Relaxed point defects in TlNdP2S7 (P21/c)

Each is one defect in a periodic cell, named by the atoms that it adds and removes. Nearby atoms may have rearranged, and its site needn't be the most stable one. Unless it was free, the lattice is the bulk crystal's, which may come from another functional.

P in place of one Nd atom (Nd7P17S56Tl8, charge +2), loosely relaxed in r2SCAN+rVV10:
88
Lattice="9.567 0 9.0288 9.701 0 -9.0089 0.067 12.2681 -9.0189" pbc="T T T"
S 10.837 11.54 -15.373
S 7.242 11.47 -14.233
P 11.779 11.021 -13.701
S 10.84 9.627 -12.521
S 6.946 8.853 -11.716
S 10.961 6.625 -10.946
S 4.676 11.504 -10.624
S 14.275 11.547 -10.643
Tl 9.019 10.128 -10.421
S 8.593 3.542 -9.985
S 4.067 8.252 -9.683
S 1.548 12.001 -9.662
S 13.554 8.202 -9.644
S 11.182 12.069 -9.623
S 7.605 6.792 -9.521
P 11.747 7.378 -9.287
P 7.668 4.831 -8.745
S 8.109 12.259 -8.43
S 10.569 8.783 -8.35
S 11.94 5.628 -8.089
Nd 3.395 10.497 -8.045
Nd 13.044 10.536 -8.001
Tl 10.747 2.339 -7.847
S 15.877 9.874 -7.77
S 6.178 9.754 -7.621
P 6.597 11.666 -7.183
P 16.252 11.785 -7.234
S 8.539 5.266 -6.986
P 3.069 5.64 -6.402
S 14.576 7.012 -6.32
S 10.823 11.54 -6.339
P 12.895 5.994 -6.217
S 4.712 6.803 -6.156
Tl 8.333 8.323 -5.745
Tl 18.254 8.464 -5.728
S 8.448 2.373 -5.471
S 13.059 4.115 -5.534
Nd 6.219 4.268 -5.474
Nd 15.963 4.548 -5.353
S 1.583 6.386 -5.27
S 11.311 7.008 -5.231
S 13.575 10.07 -5.161
S 7.22 11.55 -5.166
S 3.872 10.19 -5.113
P 11.872 10.996 -4.738
P 7.446 1.087 -4.305
S 15.306 2.093 -3.851
S 8.08 5.768 -3.854
S 11.923 0.663 -3.791
S 5.67 1.936 -3.827
S 17.959 6.003 -3.809
Nd 3.455 7.75 -3.559
Tl 1.021 3.693 -3.467
P 12.197 7.993 -3.483
S 10.82 9.673 -3.457
Tl 10.565 3.766 -3.388
S 6.248 8.443 -3.18
S 14.875 5.848 -2.871
S 4.981 5.313 -2.837
P 6.613 6.509 -2.69
S 8.373 0.532 -2.588
P 16.602 6.776 -2.522
S 10.938 6.864 -2.053
P 2.995 0.44 -1.767
P 12.612 0.5 -1.791
S 3.355 2.379 -1.315
S 12.97 2.427 -1.34
Tl 8.437 9.95 -1.087
Nd 15.831 1.756 -0.963
S 8.416 3.535 -0.996
Nd 6.163 1.687 -0.927
S 7.242 6.742 -0.684
P 11.894 7.417 -0.245
P 7.469 4.831 0.235
S 15.363 4.125 0.619
S 12.078 5.461 0.563
S 17.69 0.277 0.689
S 5.68 4.029 0.729
S 10.753 8.6 0.9
Tl 10.549 2.404 1.184
S 4.977 0.683 1.662
S 14.567 0.729 1.652
S 8.473 5.404 1.871
S 12.958 3.696 3.07
S 8.347 2.488 3.469
P 7.389 1.225 4.709
S 11.954 0.609 5.226
S 8.322 0.656 6.387

P in place of one Nd atom (Nd7P17S56Tl8, charge +1, atomic moments summing to 0.7 μB), loosely relaxed in r2SCAN+rVV10:
88
Lattice="9.567 0 9.0288 9.701 0 -9.0089 0.067 12.2681 -9.0189" pbc="T T T"
S 10.884 11.539 -15.376
S 7.273 11.538 -14.211
P 11.826 11.017 -13.696
S 10.889 9.717 -12.465
S 6.556 8.605 -12.048
S 10.955 6.686 -10.89
S 4.706 11.52 -10.633
S 14.332 11.562 -10.633
Tl 8.651 9.981 -10.227
S 8.58 3.58 -9.98
S 4.06 8.231 -9.699
S 1.576 11.972 -9.663
S 11.227 12.031 -9.651
S 7.476 6.815 -9.633
S 13.624 8.168 -9.644
P 11.812 7.371 -9.222
P 7.631 4.888 -8.778
S 12.016 5.557 -8.116
S 10.761 8.714 -8.138
Nd 3.433 10.493 -8.04
Nd 13.078 10.522 -8.035
Tl 10.745 2.307 -7.835
S 6.269 9.869 -7.718
S 15.92 9.881 -7.723
P 6.623 11.795 -7.208
P 16.27 11.805 -7.207
S 8.51 5.382 -7.041
P 3.05 5.664 -6.377
S 10.832 11.513 -6.344
P 12.884 5.891 -6.211
S 4.685 6.844 -6.161
S 14.547 6.946 -6.225
Tl 8.377 8.383 -5.77
S 13.05 3.984 -5.598
Tl 18.264 8.502 -5.585
S 8.441 2.45 -5.507
Nd 6.218 4.33 -5.484
Nd 15.948 4.452 -5.417
S 1.569 6.4 -5.233
S 11.279 6.832 -5.171
S 13.581 10.036 -5.169
S 7.218 11.571 -5.185
S 3.931 10.205 -5.134
P 11.877 10.952 -4.746
P 7.47 1.172 -4.295
S 5.668 1.992 -3.856
S 8.095 5.81 -3.864
S 12.025 0.675 -3.806
S 15.333 2.064 -3.848
S 17.884 5.897 -3.819
Nd 3.429 7.827 -3.544
P 12.177 7.905 -3.49
S 10.827 9.616 -3.471
Tl 1.052 3.747 -3.417
Tl 10.578 3.701 -3.405
S 6.256 8.484 -3.205
S 4.989 5.36 -2.86
S 14.797 5.503 -2.851
P 6.621 6.555 -2.71
S 8.4 0.634 -2.604
P 16.427 6.644 -2.629
S 10.919 6.837 -2.02
P 3.006 0.427 -1.781
P 12.643 0.495 -1.78
S 3.336 2.374 -1.338
S 12.992 2.435 -1.332
Tl 8.436 9.96 -1.056
Nd 6.171 1.742 -0.962
Nd 15.835 1.773 -0.952
S 8.426 3.592 -1.019
S 7.249 6.788 -0.7
P 11.882 7.419 -0.225
P 7.48 4.878 0.216
S 15.349 4.14 0.632
S 12.053 5.468 0.594
S 8.054 0.254 0.669
S 17.699 0.294 0.694
S 5.678 4.074 0.678
S 10.764 8.611 0.925
Tl 10.593 2.356 1.134
S 4.933 0.726 1.654
S 14.579 0.738 1.665
S 8.453 5.432 1.87
S 12.957 3.723 3.095
S 8.409 2.486 3.517
P 7.426 1.215 4.727
S 11.94 0.573 5.219
S 8.337 0.639 6.412
